Relaxed point defects in AgLiAl2Zn4O8 (P21)

Each is one defect in a periodic cell, named by the atoms that it adds and removes. Nearby atoms may have rearranged, and its site needn't be the most stable one. Unless it was free, the lattice is the bulk crystal's, which may come from another functional.

Al in place of one O atom (Ag8Al17Li8O63Zn32, charge -3), loosely relaxed in r2SCAN:
128
Lattice="0.0005 0 10.8721 0.0002 -10.3758 5.4361 13.1023 0 0.0463" pbc="T T T"
O 4.972 -0.616 0.725
O 11.357 -0.277 0.791
O 8.062 -0.818 0.943
O 1.709 -0.887 1.311
O 3.33 -3.219 1.775
O 6.522 -3.182 1.752
O 9.272 -3.224 1.781
Zn 9.676 -0.122 1.847
Zn 13.068 -0.115 1.831
Zn 3.395 -0.042 1.789
O 0.52 -3.386 1.865
O 11.342 -3.526 3.431
O 9.624 -5.839 3.471
Zn 6.553 -2.592 3.64
Zn 9.651 -2.65 3.645
O 12.68 -0.857 3.626
O 3.719 -0.697 3.616
O 3.588 -5.791 3.704
O 6.456 -5.789 3.699
Zn 0.03 -2.799 3.727
Zn 3.379 -2.653 3.671
O 9.823 -0.678 3.742
O 6.508 -0.595 3.695
Al 11.224 -5.212 3.905
Ag 1.583 -0.054 4.403
Al 5.007 -5.194 4.533
O 4.992 -3.424 4.496
Al 11.337 -0.131 4.495
Al 5.048 -0.004 4.518
Li 8.154 -5.245 4.597
Li 8.172 -0.032 4.586
O 8.108 -8.387 4.725
O 8.096 -3.202 4.718
O 1.772 -2.93 4.741
O 1.689 -8.049 4.767
Ag 0.898 -5.216 4.888
O 5.036 -5.8 6.181
Al 11.773 -5.563 6.227
Ag 11.564 -3.007 6.223
O 4.999 -0.581 6.182
O 11.406 -0.55 6.223
Li 4.925 -7.798 6.311
Li 4.977 -2.576 6.277
Al 8.037 -7.828 6.4
O 8.061 -6.063 6.445
Al 8.053 -2.609 6.383
O 8.134 -0.838 6.412
Ag 11.375 -7.901 6.488
Al 1.793 -7.841 6.53
Al 1.875 -2.581 6.475
O 1.767 -0.835 6.664
O 1.966 -6.167 6.97
Zn 6.506 -10.357 7.248
O 3.321 -8.481 7.19
O 6.544 -8.381 7.2
Zn 3.54 -5.145 7.248
O 3.397 -3.183 7.174
O 6.566 -3.176 7.176
Zn 13.091 -0.154 7.239
Zn 9.677 -5.271 7.282
Zn 6.55 -5.166 7.274
Zn 9.77 -0.09 7.262
O 0.484 -8.621 7.405
O 9.284 -8.579 7.38
O 9.325 -3.282 7.354
O 0.66 -3.211 7.537
Zn 0.424 -5.172 7.646
Zn 6.532 -2.569 9.047
O 3.683 -0.661 9.046
Zn 3.377 -7.812 9.057
Zn 6.57 -7.782 9.089
Zn 9.754 -7.834 9.145
O 3.778 -5.878 9.077
Zn 3.379 -2.612 9.071
Zn 9.712 -2.64 9.132
O 12.693 -0.729 9.099
O 6.483 -0.574 9.127
Zn 0.016 -7.877 9.156
O 9.805 -5.867 9.239
O 6.516 -5.784 9.155
Zn 0.019 -2.618 9.24
O 9.814 -0.667 9.172
O 12.869 -5.957 9.438
O 11.401 -3.469 9.646
O 11.41 -8.756 9.701
O 4.977 -8.613 9.927
Al 11.329 -5.219 9.865
O 4.976 -3.423 9.923
Al 11.298 -0.043 9.905
Ag 1.836 -5.168 10.025
Al 5.078 -5.191 10.007
Li 8.147 -5.22 10.008
Li 8.152 -0.014 10.005
O 8.055 -3.195 10.12
O 8.111 -8.419 10.15
O 1.768 -8.132 10.166
O 1.78 -2.86 10.189
O 11.293 -5.446 11.601
O 4.961 -5.781 11.661
Li 4.916 -2.614 11.737
Li 4.932 -7.795 11.764
Al 8.054 -7.823 11.806
O 8.027 -6.055 11.782
Al 7.95 -2.58 11.76
Al 1.789 -7.855 11.911
Ag 11.512 -7.779 11.946
Al 1.838 -2.612 11.925
Ag 11.507 -2.644 11.927
O 1.748 -6.122 12.175
Zn 0.004 -5.236 12.392
Zn 9.604 -5.15 12.504
O 6.59 -8.38 12.646
Zn 6.565 -10.363 12.675
Zn 3.418 -10.349 12.656
O 0.449 -8.625 12.743
O 9.392 -8.519 12.704
O 3.298 -8.391 12.677
Zn 3.368 -5.201 12.728
Zn 6.527 -5.182 12.704
O 12.485 -6.159 14.002
Zn 6.551 -7.778 14.533
Zn 9.711 -7.787 14.535
Zn 13.095 -7.883 14.617
Zn 3.323 -7.734 14.567
O 11.352 -8.714 14.997
Ag 1.613 -10.363 15.357
Al 5.022 -10.364 15.387
O 4.946 -8.596 15.353

Al in place of one O atom (Ag8Al17Li8O63Zn32, charge +4, atomic moments summing to 0.6 μB), loosely relaxed in r2SCAN:
128
Lattice="0.0005 0 10.8721 0.0002 -10.3758 5.4361 13.1023 0 0.0463" pbc="T T T"
O 4.936 -0.51 0.692
O 11.37 -0.276 0.835
O 8.182 -0.914 0.943
O 1.633 -0.906 1.211
O 3.216 -3.217 1.73
O 6.584 -3.071 1.773
Zn 6.505 -0.689 1.808
Zn 3.287 -0.213 1.769
Zn 13.059 -0.05 1.834
O 0.348 -3.358 1.87
O 9.403 -3.36 1.924
Zn 9.699 -0.039 1.869
O 3.628 -5.883 3.616
Zn 3.319 -2.681 3.639
O 12.713 -0.763 3.637
O 3.7 -0.726 3.56
O 12.719 -5.951 3.679
O 6.478 -5.742 3.697
Zn 6.605 -2.679 3.737
Zn 13.082 -2.681 3.726
Zn 9.772 -2.64 3.719
O 9.864 -0.673 3.732
O 6.522 -0.505 3.718
O 9.863 -5.85 3.783
O 11.41 -3.512 4.293
Al 4.977 -5.176 4.434
Ag 1.612 -0.027 4.41
Al 11.354 -5.253 4.531
Ag 1.573 -5.201 4.53
Li 8.233 -5.206 4.514
O 4.955 -3.411 4.477
Al 11.35 -0.033 4.465
Al 4.983 -0.088 4.55
O 1.767 -8.041 4.748
O 1.692 -2.892 4.689
Li 8.3 -0.086 4.661
O 8.05 -8.352 4.78
O 8.142 -3.185 4.781
Li 5.093 -9.038 6.2
O 4.969 -5.681 6.155
O 4.958 -0.606 6.21
O 11.377 -0.261 6.219
O 11.427 -5.593 6.274
Li 4.908 -2.545 6.332
Al 8.005 -7.724 6.41
Al 1.718 -2.538 6.414
Al 8.144 -2.504 6.415
O 8.179 -0.758 6.443
Al 1.865 -7.762 6.473
O 8.159 -5.962 6.463
Ag 11.496 -2.574 6.492
Ag 11.457 -7.899 6.597
O 1.639 -0.81 6.667
O 1.76 -6.048 6.823
Zn 6.689 -4.863 6.774
O 3.539 -8.188 7.17
O 6.368 -8.023 7.209
O 3.248 -3.082 7.163
O 6.613 -3.059 7.186
Al 4.913 -7.021 7.256
Zn 9.805 -5.172 7.31
Zn 13.079 -5.231 7.283
O 0.421 -3.329 7.289
O 9.419 -3.253 7.341
Zn 13.039 -0.033 7.268
O 0.601 -8.565 7.363
O 9.177 -8.51 7.421
Zn 3.137 -4.93 7.454
O 4.682 -6.126 8.716
O 3.597 -0.663 8.995
Zn 6.711 -8.511 9.109
Zn 0.012 -7.804 9.089
Zn 3.249 -2.558 9.085
Zn 6.584 -2.643 9.121
Zn 13.08 -2.639 9.141
O 6.508 -0.669 9.104
O 12.671 -0.729 9.086
Zn 9.771 -7.78 9.153
O 12.842 -5.865 9.15
O 9.931 -5.833 9.17
Zn 9.745 -2.575 9.16
O 9.832 -0.613 9.2
Zn 3.329 -7.882 9.315
O 11.436 -8.679 9.565
O 11.4 -3.47 9.663
Al 5.015 -0.097 9.793
O 4.957 -8.69 9.923
Ag 1.908 -5.292 9.86
Al 11.41 -5.203 9.942
O 4.911 -3.388 9.892
Li 8.154 -0.019 10.025
Al 11.32 -0.012 9.955
Al 4.506 -5.065 10.097
O 1.638 -2.975 10.132
O 8.201 -8.397 10.22
O 1.676 -8.093 10.181
Li 8.468 -5.177 10.183
O 8.131 -3.289 10.153
O 4.922 -5.737 11.639
O 11.383 -5.519 11.676
Li 4.864 -2.697 11.732
Li 4.95 -7.797 11.786
Al 8.141 -2.692 11.809
Al 1.717 -7.793 11.937
Al 8.078 -7.782 11.878
Ag 11.472 -7.835 11.873
O 8.111 -6.002 11.868
Al 1.686 -2.661 11.871
Ag 11.438 -2.604 11.913
O 1.631 -6.043 12.094
Zn 3.328 -10.354 12.597
O 3.248 -8.382 12.602
O 6.591 -8.371 12.638
Zn 6.555 -10.363 12.667
Zn 13.032 -5.271 12.733
Zn 3.264 -5.202 12.708
Zn 6.526 -5.158 12.66
Zn 9.761 -10.35 12.762
O 0.376 -8.504 12.793
O 9.414 -8.41 12.815
Zn 9.762 -5.302 12.769
Zn 3.379 -7.848 14.5
Zn 6.554 -7.761 14.51
Zn 0.012 -7.863 14.618
Zn 9.714 -7.814 14.661
O 11.401 -8.642 15.188
Ag 1.547 -10.335 15.3
O 4.981 -8.696 15.28

Al in place of one Li atom (Ag8Al17Li7O64Zn32, charge +2), loosely relaxed in r2SCAN:
128
Lattice="0.0005 0 10.8721 0.0002 -10.3758 5.4361 13.1023 0 0.0463" pbc="T T T"
O 4.977 -0.626 0.744
O 11.387 -0.309 0.785
O 8.136 -0.883 0.951
O 1.688 -0.916 1.254
O 3.255 -3.259 1.746
O 0.391 -3.363 1.849
O 6.597 -3.217 1.778
Zn 9.72 -0.066 1.826
Zn 13.093 -0.097 1.809
Zn 3.37 -0.049 1.762
Zn 6.532 -0.043 1.801
O 9.412 -3.296 1.888
O 12.697 -5.95 3.637
O 3.701 -5.899 3.593
Zn 3.367 -2.654 3.637
O 12.699 -0.758 3.636
O 3.689 -0.704 3.599
O 6.518 -5.806 3.716
Zn 0.024 -2.675 3.671
Zn 6.556 -2.599 3.685
Zn 9.723 -2.604 3.73
O 6.508 -0.602 3.701
O 9.84 -0.631 3.726
O 9.837 -5.832 3.757
O 11.403 -3.487 4.203
Ag 1.633 -0.045 4.448
Ag 1.64 -5.243 4.461
Al 5.03 -5.222 4.515
Al 11.345 -5.222 4.482
O 4.968 -3.451 4.481
Al 5.028 -0.04 4.518
Al 11.337 -0.034 4.474
Li 8.164 -5.216 4.607
Li 8.166 -0.053 4.6
O 8.124 -8.382 4.734
O 1.711 -8.096 4.695
O 8.128 -3.193 4.748
O 1.704 -2.927 4.697
O 4.987 -5.812 6.182
O 11.385 -5.503 6.232
O 4.984 -0.611 6.188
O 11.38 -0.302 6.227
Li 4.919 -7.848 6.306
Li 4.916 -2.631 6.312
Al 1.766 -7.836 6.444
Al 8.065 -7.812 6.398
Al 1.761 -2.641 6.443
Al 8.062 -2.592 6.405
Ag 11.495 -7.834 6.458
O 8.134 -6.036 6.48
Ag 11.485 -2.61 6.45
O 8.139 -0.822 6.454
O 1.692 -6.101 6.745
O 1.689 -0.905 6.715
O 3.256 -8.452 7.175
O 6.598 -8.4 7.203
Zn 13.092 -5.269 7.249
Zn 3.376 -5.218 7.188
Zn 6.524 -5.179 7.188
Zn 9.734 -5.203 7.207
O 3.252 -3.254 7.187
O 6.605 -3.209 7.225
Zn 13.089 -0.086 7.248
Zn 3.374 -0.033 7.2
O 0.397 -8.555 7.281
O 9.413 -8.474 7.309
O 0.388 -3.356 7.286
O 9.384 -3.285 7.347
O 12.604 -5.977 9.037
O 3.798 -5.921 8.987
O 3.7 -0.714 9.029
Zn 0.027 -7.874 9.096
Zn 3.374 -7.858 9.056
Zn 6.543 -7.896 9.076
Zn 9.743 -7.877 9.124
Zn 0.03 -2.676 9.109
Zn 3.358 -2.652 9.073
Zn 6.496 -2.562 9.068
Zn 9.787 -2.556 9.106
O 12.687 -0.771 9.067
O 6.515 -0.616 9.149
O 6.655 -5.718 9.245
O 9.83 -0.627 9.172
O 9.684 -5.744 9.282
O 11.409 -8.666 9.648
O 11.394 -3.487 9.644
Ag 1.644 -5.286 9.825
O 4.967 -8.636 9.923
Al 11.329 -5.209 9.936
O 4.984 -3.446 9.922
Ag 1.632 -0.047 9.867
Al 11.339 -0.028 9.911
Al 5.034 -5.206 9.975
Al 5.028 -0.035 9.955
Li 8.163 -0.008 10.029
O 1.711 -8.083 10.116
Al 8.161 -5.224 10.065
O 1.706 -2.974 10.129
O 8.13 -8.328 10.15
O 8.142 -3.426 10.207
O 4.992 -5.806 11.623
O 8.14 -5.956 11.706
O 11.372 -5.503 11.667
Li 4.921 -7.835 11.758
Al 8.064 -7.799 11.826
Li 4.917 -2.625 11.769
Al 1.77 -7.825 11.87
Ag 11.522 -7.83 11.919
Al 1.763 -2.656 11.874
Al 8.066 -2.64 11.864
Ag 11.494 -2.609 11.926
O 1.689 -6.082 12.117
O 3.258 -8.436 12.61
O 6.61 -8.357 12.637
Zn 3.361 -5.225 12.649
Zn 6.527 -10.369 12.689
Zn 9.727 -10.369 12.713
O 0.414 -8.547 12.723
O 9.417 -8.401 12.743
Zn 13.097 -5.278 12.697
Zn 6.458 -5.181 12.755
Zn 9.795 -5.208 12.792
Zn 0.03 -7.867 14.544
Zn 3.371 -7.85 14.501
Zn 6.553 -7.809 14.545
Zn 9.725 -7.81 14.606
O 11.41 -8.673 15.06
O 4.966 -8.642 15.345

Al in place of one Ag atom (Ag7Al17Li8O64Zn32, charge +2), loosely relaxed in r2SCAN:
128
Lattice="0.0005 0 10.8721 0.0002 -10.3758 5.4361 13.1023 0 0.0463" pbc="T T T"
O 4.91 -0.631 0.781
O 11.443 -0.332 0.825
O 8.134 -0.873 1.046
O 1.677 -0.924 1.38
O 3.246 -3.269 1.741
Zn 0.002 -0.025 1.734
Zn 3.347 0 1.749
O 0.399 -3.383 1.836
O 6.59 -3.243 1.768
Zn 6.521 -0.031 1.811
O 9.414 -3.315 1.881
Zn 9.735 -0.068 1.856
O 3.646 -5.865 3.582
O 12.739 -5.914 3.622
Zn 0.009 -2.675 3.615
Zn 3.366 -2.701 3.603
Zn 6.546 -2.647 3.647
O 6.474 -5.82 3.707
O 9.875 -5.838 3.737
Zn 9.719 -2.65 3.709
O 6.293 -0.661 3.679
O 10.056 -0.699 3.713
O 3.272 -0.526 3.835
O 0.038 -0.552 3.86
O 11.446 -3.456 4.197
Ag 1.634 -5.185 4.443
Al 5.009 -5.221 4.503
Al 11.36 -5.204 4.462
O 4.924 -3.437 4.474
Al 11.467 -0.017 4.525
Li 8.16 -5.256 4.596
O 1.695 -2.787 4.638
Al 1.663 -0.153 4.608
Li 8.151 -0.088 4.596
Al 4.906 -0.023 4.559
O 8.123 -8.42 4.741
O 1.703 -8.076 4.712
O 8.117 -3.192 4.719
O 4.945 -5.785 6.178
O 11.417 -5.466 6.217
O 4.943 -0.637 6.203
Li 4.94 -7.816 6.324
Li 4.941 -2.649 6.322
O 1.683 -0.731 6.332
O 11.427 -0.32 6.255
Al 1.759 -7.76 6.448
Al 8.063 -7.839 6.409
O 8.134 -6.066 6.434
Al 1.757 -2.57 6.389
Al 8.052 -2.644 6.401
O 8.134 -0.869 6.433
Ag 11.432 -7.782 6.473
Ag 11.391 -2.643 6.489
O 1.683 -6.022 6.716
O 3.226 -8.419 7.202
O 6.59 -8.422 7.219
Zn 3.385 -5.169 7.198
Zn 6.539 -5.23 7.247
Zn 13.082 -5.181 7.239
O 3.216 -3.171 7.165
O 6.583 -3.23 7.205
O 0.413 -8.507 7.3
O 9.411 -8.505 7.333
Zn 9.717 -5.267 7.278
O 9.385 -3.319 7.328
O 0.4 -3.232 7.26
Zn 9.718 -0.071 7.297
Zn 13.04 -0.061 7.332
Zn 3.431 -0.017 7.267
Zn 6.541 -0.045 7.272
O 3.661 -5.909 9.033
Zn 0.007 -7.835 9.087
Zn 3.38 -7.838 9.069
Zn 6.563 -7.834 9.112
O 12.727 -5.936 9.063
O 6.485 -5.841 9.135
Zn 0.005 -2.687 9.134
Zn 3.371 -2.667 9.088
Zn 6.56 -2.646 9.1
O 12.744 -0.755 9.114
O 3.631 -0.703 9.06
Zn 9.715 -7.845 9.17
O 9.86 -5.873 9.165
Zn 9.707 -2.644 9.157
O 9.875 -0.671 9.192
O 6.461 -0.647 9.165
O 11.411 -3.506 9.625
O 11.445 -8.672 9.65
Ag 1.636 -5.235 9.793
O 4.924 -8.638 9.935
Al 5.029 -5.25 9.949
Al 11.333 -5.24 9.906
O 4.945 -3.478 9.903
Al 11.35 -0.042 9.94
Li 8.161 -5.264 10.03
Li 8.158 -0.071 10.047
Ag 1.629 -0.003 9.969
Al 5.003 -0.047 9.974
O 1.7 -2.895 10.136
O 1.681 -8.681 10.177
O 8.121 -8.456 10.176
O 8.12 -3.225 10.174
O 4.962 -5.83 11.613
O 11.405 -5.515 11.652
Li 4.941 -2.687 11.742
Al 8.066 -7.851 11.843
Li 4.952 -7.831 11.777
Al 8.062 -2.651 11.843
Al 1.756 -7.937 11.869
Ag 11.451 -7.817 11.935
O 8.136 -6.077 11.869
Ag 11.452 -2.667 11.905
Al 1.761 -2.647 11.88
O 1.685 -6.181 11.98
O 3.254 -8.451 12.636
Zn 0.008 -5.32 12.595
Zn 3.352 -5.272 12.594
O 6.596 -8.432 12.657
Zn 9.719 -5.269 12.71
Zn 6.538 -5.242 12.682
O 0.389 -8.554 12.765
O 9.416 -8.501 12.769
Zn 3.376 -7.82 14.527
Zn 6.56 -7.824 14.547
Zn 0.004 -7.837 14.576
Zn 9.715 -7.817 14.603
O 11.417 -8.682 15.104
O 4.942 -8.651 15.366

Al in place of one Zn atom (Ag8Al17Li8O64Zn31, charge +1), relaxed in r2SCAN:
128
Lattice="0.0005 0 10.8721 0.0002 -10.3758 5.4361 13.1023 0 0.0463" pbc="T T T"
O 4.962 -0.609 0.748
O 11.393 -0.315 0.78
O 8.136 -0.871 1
O 1.687 -0.869 1.257
O 3.244 -3.235 1.741
O 0.391 -3.322 1.839
O 6.606 -3.227 1.77
Zn 9.717 -0.071 1.84
Zn 13.078 -0.071 1.802
Zn 3.377 -0.003 1.758
Zn 6.536 -0.032 1.813
O 9.427 -3.306 1.887
O 3.707 -5.899 3.578
O 12.744 -5.918 3.638
Zn 3.375 -2.639 3.632
O 3.666 -0.684 3.593
O 12.72 -0.718 3.64
O 6.512 -5.814 3.708
Zn 0.015 -2.636 3.655
Zn 6.564 -2.624 3.659
Zn 9.725 -2.621 3.717
O 6.491 -0.628 3.703
O 9.859 -0.645 3.733
O 9.91 -5.828 3.786
O 11.427 -3.461 4.25
Ag 1.696 -5.214 4.385
Al 5.041 -5.226 4.508
Al 11.403 -5.198 4.503
O 4.956 -3.453 4.472
Ag 1.645 -0.031 4.487
Al 5.026 -0.043 4.514
Al 11.339 -0.011 4.469
Li 8.179 -5.235 4.593
Li 8.158 -0.061 4.6
O 8.131 -8.402 4.734
O 1.704 -8.03 4.696
O 8.133 -3.214 4.725
O 1.691 -2.917 4.699
O 4.956 -5.812 6.177
O 4.959 -0.632 6.179
O 11.391 -0.288 6.219
Li 4.929 -7.841 6.31
O 11.624 -5.449 6.287
Li 4.941 -2.66 6.316
Al 1.718 -7.796 6.443
Al 8.063 -7.823 6.4
O 8.169 -6.047 6.434
Al 1.755 -2.674 6.446
Al 8.074 -2.641 6.394
O 8.137 -0.868 6.442
Ag 11.396 -7.845 6.453
Ag 11.477 -2.561 6.486
O 1.522 -6.041 6.766
O 1.652 -0.953 6.758
O 3.211 -8.388 7.177
O 6.595 -8.405 7.206
Al 0.007 -5.239 7.245
Zn 3.373 -5.238 7.195
Zn 6.542 -5.227 7.243
O 3.24 -3.276 7.184
O 6.613 -3.235 7.208
Zn 3.364 -0.055 7.193
Zn 13.076 -0.059 7.244
Zn 6.528 -0.037 7.249
O 0.349 -8.513 7.268
O 9.404 -8.489 7.326
Zn 9.743 -5.248 7.277
O 0.412 -3.513 7.29
O 9.439 -3.31 7.293
Zn 9.708 -0.044 7.282
O 12.704 -5.867 8.908
O 3.673 -5.888 9.02
O 3.676 -0.701 9.033
Zn 0.011 -7.855 9.099
Zn 3.377 -7.842 9.08
Zn 6.558 -7.819 9.1
O 6.499 -5.822 9.132
Zn 0.02 -2.646 9.122
Zn 3.386 -2.649 9.071
Zn 6.567 -2.63 9.099
Zn 9.707 -2.619 9.135
O 12.709 -0.749 9.064
O 6.494 -0.635 9.14
Zn 9.697 -7.822 9.161
O 9.87 -5.849 9.152
O 9.853 -0.652 9.164
O 11.414 -8.644 9.642
O 11.418 -3.482 9.592
O 4.955 -8.645 9.913
Al 5.033 -5.231 9.939
Al 11.344 -5.21 9.879
O 4.962 -3.459 9.91
Al 5.03 -0.042 9.948
Al 11.336 -0.033 9.904
Ag 1.664 -5.222 9.957
Li 8.166 -5.249 10.035
Li 8.159 -0.058 10.033
O 1.681 -8.057 10.122
O 1.699 -2.911 10.119
O 8.121 -8.404 10.178
O 8.139 -3.224 10.166
O 4.979 -5.816 11.606
O 11.431 -5.497 11.62
Li 4.938 -7.844 11.754
Al 8.066 -7.819 11.845
Li 4.942 -2.642 11.752
Al 8.076 -2.645 11.836
Al 1.761 -7.811 11.879
Ag 11.455 -7.812 11.926
O 8.162 -6.046 11.887
Al 1.764 -2.609 11.871
Ag 11.457 -2.632 11.889
O 1.699 -6.075 12.161
O 3.239 -8.455 12.606
O 6.6 -8.414 12.647
Zn 3.404 -5.204 12.627
O 0.393 -8.527 12.714
Zn 9.754 -5.254 12.734
Zn 6.544 -5.221 12.684
Zn 13.096 -5.241 12.683
O 9.415 -8.471 12.767
Zn 0.017 -7.846 14.53
Zn 3.386 -7.85 14.493
Zn 6.563 -7.814 14.535
Zn 9.719 -7.803 14.599
O 11.42 -8.669 15.075
Ag 1.64 -10.37 15.307
O 4.961 -8.645 15.347

Li in place of one Zn atom (Ag16Al32Li17O128Zn63, charge -1), relaxed in r2SCAN:
256
Lattice="-0.0005 10.3758 -10.8721 0.0005 10.3758 10.8721 13.1023 10.3758 0.0463" pbc="T T T"
O 4.976 14.943 -10.127
O 3.255 12.314 -9.129
Zn 6.547 15.538 -9.055
Zn 13.082 20.638 -9.06
O 0.399 12.194 -9.03
O 9.412 17.473 -8.992
O 3.687 14.861 -7.273
Zn 0.021 7.658 -7.245
Zn 0.024 12.877 -7.208
Zn 3.377 12.908 -7.237
Zn 6.572 12.945 -7.209
O 6.497 14.941 -7.163
Zn 6.562 18.131 -7.211
Zn 9.722 18.122 -7.161
O 12.705 19.981 -7.23
O 9.84 14.924 -7.132
O 9.848 20.101 -7.135
O 11.415 22.445 -6.676
O 11.4 17.28 -6.63
Ag 1.627 10.318 -6.429
Al 5.039 10.341 -6.356
O 4.968 12.113 -6.392
Ag 1.629 15.522 -6.425
Al 5.031 15.525 -6.353
Al 11.344 15.532 -6.404
O 4.961 17.297 -6.393
Al 11.341 20.706 -6.398
Li 8.165 15.515 -6.275
Li 8.165 20.698 -6.275
O 1.717 7.484 -6.174
O 1.71 12.649 -6.177
O 8.136 12.356 -6.141
O 8.121 17.543 -6.137
O 4.976 9.759 -4.689
O 4.966 14.945 -4.687
O 4.974 20.135 -4.693
Li 4.936 12.918 -4.553
O 11.382 15.257 -4.641
Li 4.935 18.107 -4.557
O 11.394 20.449 -4.645
Al 8.069 12.936 -4.475
Al 8.063 18.123 -4.472
Al 1.768 7.745 -4.431
Al 1.765 12.933 -4.429
O 8.132 14.708 -4.432
Ag 11.472 18.122 -4.393
O 8.138 19.896 -4.434
Ag 11.47 23.307 -4.403
O 1.689 14.67 -4.163
O 1.694 9.481 -4.144
O 3.257 7.129 -3.69
Zn 3.383 10.346 -3.667
O 3.252 12.321 -3.687
O 6.602 12.348 -3.664
Zn 3.375 15.535 -3.658
O 3.253 17.508 -3.693
O 6.596 17.536 -3.662
O 0.405 7.023 -3.586
Zn 6.54 10.352 -3.619
O 0.399 12.216 -3.587
O 9.414 12.275 -3.555
Zn 6.53 15.539 -3.617
Zn 9.723 15.512 -3.594
Zn 13.085 15.483 -3.648
O 0.4 17.407 -3.596
Zn 6.538 20.728 -3.622
Zn 9.724 20.702 -3.589
Zn 13.087 20.675 -3.621
O 9.41 22.651 -3.554
Zn 13.083 25.866 -3.618
O 9.404 17.462 -3.55
Zn 0.017 2.511 -1.779
Zn 0.018 7.701 -1.771
Zn 3.374 7.725 -1.802
Zn 6.566 7.758 -1.771
O 3.691 9.674 -1.837
Zn 0.021 12.902 -1.756
Zn 3.368 12.929 -1.79
Zn 6.558 12.945 -1.774
O 12.703 14.806 -1.812
O 3.678 14.877 -1.831
Zn 0.021 18.068 -1.757
Zn 3.373 18.104 -1.797
Zn 6.565 18.132 -1.772
O 12.703 19.991 -1.802
O 3.697 20.058 -1.844
Zn 6.568 23.321 -1.773
O 12.694 25.183 -1.819
O 9.847 9.722 -1.704
O 6.501 9.755 -1.73
Zn 9.721 12.936 -1.722
O 6.495 14.94 -1.729
O 9.848 14.909 -1.7
Zn 9.722 18.128 -1.722
O 6.507 20.131 -1.732
O 9.849 20.1 -1.699
Zn 9.727 23.323 -1.718
O 9.843 25.29 -1.718
O 11.407 27.633 -1.27
O 11.412 12.068 -1.237
O 11.412 17.259 -1.236
O 11.412 22.449 -1.243
Ag 1.631 5.14 -0.997
O 4.964 6.923 -0.958
Ag 1.631 10.335 -0.981
Al 11.337 10.328 -0.96
O 4.96 12.113 -0.958
Al 11.339 15.522 -0.967
O 4.966 17.303 -0.961
Ag 1.631 20.703 -0.988
Al 11.339 20.719 -0.963
O 4.963 22.49 -0.963
Al 11.334 25.898 -0.952
Al 5.036 5.151 -0.921
Al 5.033 10.341 -0.919
Ag 1.595 15.521 -0.892
Al 5.028 15.529 -0.915
Al 5.039 20.718 -0.923
Li 8.165 10.322 -0.837
Li 8.16 15.509 -0.837
Li 8.168 20.703 -0.835
Li 8.172 25.886 -0.832
O 1.707 2.278 -0.748
O 8.127 7.165 -0.704
O 1.707 7.461 -0.741
O 8.125 12.351 -0.704
O 1.707 12.639 -0.741
O 8.13 17.539 -0.701
O 1.714 17.861 -0.749
O 8.131 22.73 -0.702
O 4.97 9.754 0.746
O 4.974 14.95 0.749
O 4.984 20.135 0.742
O 11.392 10.04 0.783
O 11.395 15.244 0.782
O 11.397 20.437 0.783
O 11.378 25.631 0.773
Li 4.938 7.728 0.88
Li 4.93 12.924 0.883
Li 4.94 18.104 0.878
Li 4.941 23.291 0.879
Al 1.765 2.543 1.002
Al 1.766 7.735 1.007
Al 8.068 7.747 0.963
O 8.135 9.521 0.999
Al 8.066 12.931 0.963
Ag 11.474 12.918 1.031
Al 1.761 12.96 1.011
O 8.138 14.703 1.002
Al 1.758 18.109 1.013
Al 8.071 18.123 0.964
Ag 11.475 18.119 1.031
O 8.146 19.894 1.002
Al 8.073 23.315 0.965
Ag 11.505 23.387 1.039
O 8.139 25.085 1.007
Ag 11.527 28.408 1.055
O 1.692 4.279 1.278
O 1.691 9.466 1.285
O 1.688 14.674 1.28
O 1.704 19.861 1.268
O 3.254 7.119 1.743
O 3.253 12.314 1.745
O 3.269 17.516 1.738
Zn 3.383 5.145 1.764
O 0.4 7.012 1.844
O 6.598 7.16 1.773
Zn 6.535 10.349 1.815
Zn 9.733 10.309 1.842
Zn 3.373 10.353 1.763
O 0.407 12.198 1.84
O 6.6 12.346 1.773
Zn 3.341 15.529 1.758
Zn 6.53 15.537 1.815
Zn 9.723 15.507 1.842
Zn 13.086 15.473 1.807
O 0.414 17.392 1.844
O 6.606 17.536 1.772
Zn 3.388 20.711 1.764
Zn 6.545 20.728 1.814
Zn 9.733 20.71 1.842
Zn 13.086 20.679 1.81
O 6.604 22.724 1.774
Zn 9.768 25.885 1.832
Li 13.092 25.881 1.839
O 9.413 12.266 1.877
O 9.416 17.458 1.881
O 9.42 22.651 1.876
Zn 3.381 7.729 3.631
O 3.692 9.675 3.594
Zn 3.365 12.931 3.628
Zn 0.007 12.951 3.626
O 12.705 14.796 3.628
O 3.697 14.875 3.605
Zn 3.372 18.098 3.625
O 12.7 19.986 3.63
O 3.696 20.056 3.599
O 12.699 25.202 3.649
Zn 0.022 7.7 3.664
O 6.5 9.754 3.705
Zn 6.56 12.949 3.663
Zn 9.723 12.928 3.711
O 6.506 14.944 3.706
O 9.851 14.905 3.73
Zn 6.561 18.133 3.66
Zn 9.723 18.132 3.713
O 6.506 20.131 3.706
O 9.852 20.1 3.732
Zn 9.736 23.331 3.703
O 11.413 17.256 4.189
O 11.416 22.448 4.192
Ag 1.591 15.531 4.345
Ag 1.629 10.347 4.438
Al 5.033 10.343 4.513
O 4.96 12.115 4.474
Al 5.039 15.533 4.518
Al 11.34 15.521 4.466
O 4.967 17.305 4.481
Al 11.341 20.719 4.469
Li 8.168 15.512 4.595
Li 8.17 20.705 4.595
O 1.71 7.468 4.69
O 8.127 12.352 4.731
O 1.702 12.646 4.684
O 8.129 17.541 4.728
O 4.978 14.947 6.184
O 11.397 15.251 6.212
O 11.396 20.441 6.219
Li 4.937 12.921 6.31
Li 4.938 18.107 6.316
Al 1.767 7.747 6.439
Al 1.762 12.938 6.426
Al 8.068 12.937 6.397
O 8.14 14.708 6.431
Al 8.066 18.125 6.394
O 8.139 19.898 6.433
Ag 11.472 23.315 6.445
Ag 11.472 18.118 6.466
O 1.693 9.482 6.711
O 1.693 14.672 6.702
Zn 3.381 10.349 7.198
O 3.251 12.321 7.171
O 6.601 12.35 7.207
Zn 3.377 15.531 7.191
O 6.602 17.538 7.209
Zn 13.087 20.673 7.246
O 0.399 12.215 7.274
Zn 6.541 15.539 7.251
Zn 9.731 15.512 7.277
O 9.411 17.464 7.307
Zn 9.727 20.7 7.28
O 3.692 14.866 9.03
Zn 3.376 12.916 9.06
O 6.503 14.942 9.142
Zn 9.722 18.12 9.147
O 12.701 19.991 9.063
